Relaxed structures: Fm-3m Al(100) on Pnma LaLuO3(100)

6 cells of Al(100) on 1 of LaLuO3(100), with [011] along [001]; the film is strained by +2.7% and −1.7% in the plane and −0.4% along its normal. The learned potential PET-MAD placed the film on the substrate, for up to three pairs of terminations. DFT then relaxed up to 6 Å on each side of the interface, with the rest of the substrate held and the rest of the film rigid, and the same atoms of each slab alone.

The interface (Al36La14Lu14O42), relaxed in r2SCAN+rVV10:
106
Lattice="5.7778 0 0 0 8.2952 0 0 0 44.8" pbc="T T F"
O 3.693 0.135 6.534
O 3.691 4.013 6.535
O 0.62 2.074 7.079
La 2.971 6.224 7.177
Lu 5.632 0.097 7.432
Lu 5.629 4.053 7.431
La 2.863 2.075 7.537
O 5.24 6.221 7.587
O 1.671 4.697 8.572
O 1.673 7.745 8.571
O 4.712 0.478 9.256
O 4.71 3.668 9.255
O 2.211 2.074 10.039
La 0.128 6.221 10.025
Lu 2.869 0.005 10.336
Lu 2.869 4.143 10.338
O 3.552 6.222 10.592
La 5.707 2.074 10.697
O 1.131 4.659 11.544
O 1.131 7.784 11.544
O 4.02 0.511 12.172
O 4.02 3.636 12.172
O 0.673 2.074 13.066
La 2.809 6.221 13.058
Lu 0 0 13.347
Lu 0 4.148 13.347
La 2.969 2.074 13.636
O 5.105 6.221 13.629
O 1.758 4.659 14.522
O 1.758 7.784 14.522
O 4.647 0.511 15.15
O 4.647 3.636 15.15
O 2.216 2.074 16.044
La 0.08 6.221 16.036
Lu 2.889 0 16.326
Lu 2.889 4.148 16.326
La 5.698 2.074 16.615
O 3.562 6.221 16.607
O 1.131 4.659 17.5
O 1.131 7.784 17.5
O 4.02 0.511 18.129
O 4.02 3.636 18.129
O 0.673 2.074 19.022
La 2.809 6.221 19.014
Lu 0 0 19.304
Lu 0 4.148 19.304
La 2.969 2.074 19.593
O 5.105 6.221 19.585
O 1.758 4.659 20.479
O 1.758 7.784 20.479
O 4.648 0.512 21.098
O 4.647 3.637 21.098
O 2.247 2.075 22.024
La 0.057 6.223 22.066
Lu 2.893 0.008 22.247
Lu 2.893 4.143 22.248
O 3.499 6.223 22.491
La 5.708 2.076 22.557
O 1.132 4.566 23.433
O 1.132 7.881 23.432
O 4.019 0.483 24.101
O 4.019 3.67 24.102
O 0.573 2.077 24.911
La 2.917 6.226 24.889
O 5.196 6.224 24.992
Lu 0.032 4.208 25.229
Lu 0.033 8.241 25.227
La 2.825 2.076 25.391
O 1.917 4.512 26.255
O 1.919 7.948 26.252
Al 1.885 4.759 28.027
Al 1.885 7.725 28.027
Al 4.795 2.108 28.208
Al 4.769 4.855 28.286
Al 4.768 7.654 28.288
Al 1.892 2.095 28.547
Al 0.485 6.251 30.14
Al 3.287 6.251 30.144
Al 0.415 0.693 30.27
Al 3.366 0.696 30.27
Al 0.417 3.513 30.266
Al 3.365 3.51 30.265
Al 1.889 4.878 32.229
Al 1.889 7.626 32.23
Al 1.889 2.105 32.277
Al 4.778 2.106 32.266
Al 4.776 4.889 32.263
Al 4.776 7.616 32.265
Al 0.444 0.723 34.269
Al 3.333 0.723 34.269
Al 0.444 3.488 34.269
Al 3.333 3.488 34.269
Al 0.444 6.253 34.269
Al 3.333 6.253 34.269
Al 1.888 2.103 36.274
Al 4.777 2.103 36.274
Al 1.888 4.868 36.274
Al 4.777 4.868 36.274
Al 1.888 7.633 36.274
Al 4.777 7.633 36.274
Al 0.444 0.72 38.296
Al 3.333 0.72 38.296
Al 0.444 3.485 38.296
Al 3.333 3.485 38.296
Al 0.444 6.25 38.296
Al 3.333 6.25 38.296

The strained slab of Fm-3m Al(100) alone (Al36), relaxed in r2SCAN+rVV10:
36
Lattice="5.7778 0 0 0 8.2952 0 0 0 24" pbc="T T F"
Al 1.897 2.12 6.968
Al 4.786 2.12 6.968
Al 1.897 4.885 6.968
Al 4.786 4.885 6.968
Al 1.897 7.65 6.968
Al 4.786 7.65 6.968
Al 0.452 0.737 8.989
Al 3.341 0.737 8.989
Al 0.452 3.502 8.989
Al 3.341 3.502 8.989
Al 0.452 6.267 8.989
Al 3.341 6.267 8.989
Al 1.897 2.12 10.993
Al 4.785 2.12 10.993
Al 1.897 4.885 10.993
Al 4.785 4.885 10.993
Al 1.897 7.65 10.993
Al 4.785 7.65 10.993
Al 0.452 0.739 13.006
Al 3.341 0.739 13.006
Al 0.452 3.504 13.006
Al 3.341 3.504 13.006
Al 0.452 6.269 13.006
Al 3.341 6.269 13.006
Al 1.897 2.119 15.01
Al 4.785 2.119 15.01
Al 1.897 4.884 15.01
Al 4.785 4.884 15.01
Al 1.897 7.649 15.01
Al 4.785 7.649 15.01
Al 0.452 0.736 17.032
Al 3.341 0.736 17.032
Al 0.452 3.501 17.032
Al 3.341 3.501 17.032
Al 0.452 6.266 17.032
Al 3.341 6.266 17.032
